Relaxed crystal structures

LiGdAg8Cd2Ge4Te8Se8 (C2), relaxed in r2SCAN+rVV10:
{"group": "C2", "cell": {"a": 12.362, "b": 12.366, "c": 13.391, "beta": 116.28}, "sites": [["Gd", "2a", 0, -0.005, 0], ["Li", "2a", 0, 0.5092, 0], ["Cd", "2b", 0, 0.2481, 0.5], ["Cd", "2b", 0, 0.7514, 0.5], ["Ge", "4c", 0.2457, 0.2409, -0.0064], ["Ge", "4c", 0.2477, 0.4908, 0.4977], ["Ag", "4c", 0.1379, 0.2695, 0.2469], ["Ag", "4c", 0.1426, 0.766, 0.2429], ["Ag", "4c", 0.1393, 0.5072, 0.7495], ["Ag", "4c", 0.1427, 0.0269, 0.7466], ["Te", "4c", 0.9171, 0.8605, 0.1412], ["Te", "4c", 0.9251, 0.3709, 0.1238], ["Te", "4c", 0.9204, 0.1183, 0.631], ["Te", "4c", 0.9259, 0.6189, 0.6335], ["Se", "4c", 0.1884, 0.1362, 0.1159], ["Se", "4c", 0.1799, 0.6355, 0.1085], ["Se", "4c", 0.1858, 0.3851, 0.6131], ["Se", "4c", 0.1854, 0.8891, 0.6166]]}

Ag8Cd3MnGe4Te8Se8 (C2), relaxed in r2SCAN+rVV10:
{"group": "C2", "cell": {"a": 12.092, "b": 12.138, "c": 13.669, "beta": 114.98}, "sites": [["Mn", "2a", 0, 0.0072, 0], ["Cd", "2a", 0, 0.5009, 0], ["Cd", "2b", 0, 0.2498, 0.5], ["Cd", "2b", 0, 0.749, 0.5], ["Ge", "4c", 0.2493, 0.2415, -0.0028], ["Ge", "4c", 0.2492, 0.491, 0.4979], ["Ag", "4c", 0.1427, 0.2623, 0.2471], ["Ag", "4c", 0.14, 0.7689, 0.2477], ["Ag", "4c", 0.1458, 0.5164, 0.7497], ["Ag", "4c", 0.1399, 0.0116, 0.75], ["Te", "4c", 0.9244, 0.8713, 0.1227], ["Te", "4c", 0.9252, 0.3682, 0.1321], ["Te", "4c", 0.9231, 0.1168, 0.6295], ["Te", "4c", 0.9253, 0.618, 0.6326], ["Se", "4c", 0.1803, 0.134, 0.1084], ["Se", "4c", 0.1862, 0.6358, 0.1165], ["Se", "4c", 0.1849, 0.3869, 0.6128], ["Se", "4c", 0.1852, 0.8849, 0.6152]]}

Ag2CdGeTe2Se2 (C2), relaxed in r2SCANh:
{"group": "C2", "cell": {"a": 13.792, "b": 6.116, "c": 6.086, "beta": 115.09}, "sites": [["Ag", "4c", 0.2495, 0, 0.2823], ["Cd", "2a", 0, 0.5085, 0], ["Ge", "2b", 0, 0.0329, 0.5], ["Te", "4c", 0.1277, 0.7855, 0.8513], ["Se", "4c", 0.1137, 0.2453, 0.378]]}

GdAg8Cd2AuGe4Te8Se8 (C2), relaxed in r2SCAN+rVV10:
{"group": "C2", "cell": {"a": 12.624, "b": 11.642, "c": 13.623, "beta": 115.6}, "sites": [["Gd", "2a", 0, 0.1197, 0], ["Au", "2a", 0, 0.5909, 0], ["Cd", "2b", 0, 0.2729, 0.5], ["Cd", "2b", 0, 0.7573, 0.5], ["Ge", "4c", 0.2659, 0.2562, -0.0016], ["Ge", "4c", 0.2508, 0.5015, 0.4996], ["Ag", "4c", 0.1393, 0.2424, 0.2365], ["Ag", "4c", 0.1163, 0.7701, 0.2299], ["Ag", "4c", 0.1027, 0.4607, 0.7364], ["Ag", "4c", 0.1314, -0.01, 0.7385], ["Te", "4c", 0.932, 0.9053, 0.108], ["Te", "4c", 0.934, 0.3604, 0.0997], ["Te", "4c", 0.9319, 0.1216, 0.6285], ["Te", "4c", 0.929, 0.6194, 0.6328], ["Se", "4c", 0.2471, 0.1376, 0.1357], ["Se", "4c", 0.2008, 0.636, 0.1274], ["Se", "4c", 0.2016, 0.3826, 0.6181], ["Se", "4c", 0.1982, 0.8772, 0.6145]]}

Ag5Cd3MnAlGe2Te6Se6 (P1), relaxed in r2SCAN+rVV10:
{"group": "P1", "cell": {"a": 7.452, "b": 8.612, "c": 11.463, "alpha": 111.62, "beta": 89.55, "gamma": 89.21}, "sites": [["Mn", "1a", 0.3134, 0.0927, 0.1824], ["Ag", "1a", 0.988, 0.7745, 0.5265], ["Ag", "1a", 0.6371, 0.4429, 0.8364], ["Ag", "1a", 0.6676, 0.9054, 0.8279], ["Ag", "1a", 0.3248, 0.5407, 0.1662], ["Ag", "1a", 0.0244, 0.227, 0.4832], ["Cd", "1a", 0.8173, 0.802, 0.1616], ["Cd", "1a", 0.4898, 0.487, 0.5161], ["Cd", "1a", 0.1645, 0.1637, 0.8468], ["Ge", "1a", 0.8174, 0.3061, 0.1734], ["Ge", "1a", 0.4836, 0.9827, 0.5182], ["Al", "1a", 0.1436, 0.6459, 0.8555], ["Te", "1a", 0.6803, 0.2486, 0.588], ["Te", "1a", 0.3249, 0.9278, 0.932], ["Te", "1a", -0.0167, 0.588, 0.268], ["Te", "1a", 0.8006, 0.2191, 0.9328], ["Te", "1a", 0.4622, 0.8631, 0.2704], ["Te", "1a", 0.1399, 0.5433, 0.6103], ["Se", "1a", 0.9816, 0.1091, 0.242], ["Se", "1a", 0.644, 0.7876, 0.583], ["Se", "1a", 0.311, 0.4607, 0.9241], ["Se", "1a", 0.838, 0.7038, 0.918], ["Se", "1a", 0.5113, 0.3482, 0.2575], ["Se", "1a", 0.1816, 0.0396, 0.5921]]}

CaAg8Cd2MnGe4Te8Se8 (C2), relaxed in r2SCAN+rVV10:
{"group": "C2", "cell": {"a": 12.296, "b": 12.336, "c": 13.474, "beta": 115.87}, "sites": [["Mn", "2a", 0, 0.009, 0], ["Cd", "2a", 0, 0.5001, 0], ["Ca", "2b", 0, 0.2398, 0.5], ["Cd", "2b", 0, 0.747, 0.5], ["Ge", "4c", 0.2497, 0.2411, -0.0042], ["Ge", "4c", 0.2497, 0.4894, 0.5043], ["Ag", "4c", 0.1444, 0.2691, 0.2455], ["Ag", "4c", 0.1353, 0.7701, 0.246], ["Ag", "4c", 0.1432, 0.5199, 0.7503], ["Ag", "4c", 0.1449, 0.01, 0.7491], ["Te", "4c", 0.9216, 0.8726, 0.1222], ["Te", "4c", 0.9249, 0.3686, 0.1332], ["Te", "4c", 0.9202, 0.1066, 0.6457], ["Te", "4c", 0.9225, 0.6172, 0.6312], ["Se", "4c", 0.1813, 0.1365, 0.1081], ["Se", "4c", 0.1851, 0.6364, 0.1178], ["Se", "4c", 0.1858, 0.3868, 0.6178], ["Se", "4c", 0.1842, 0.8861, 0.6106]]}
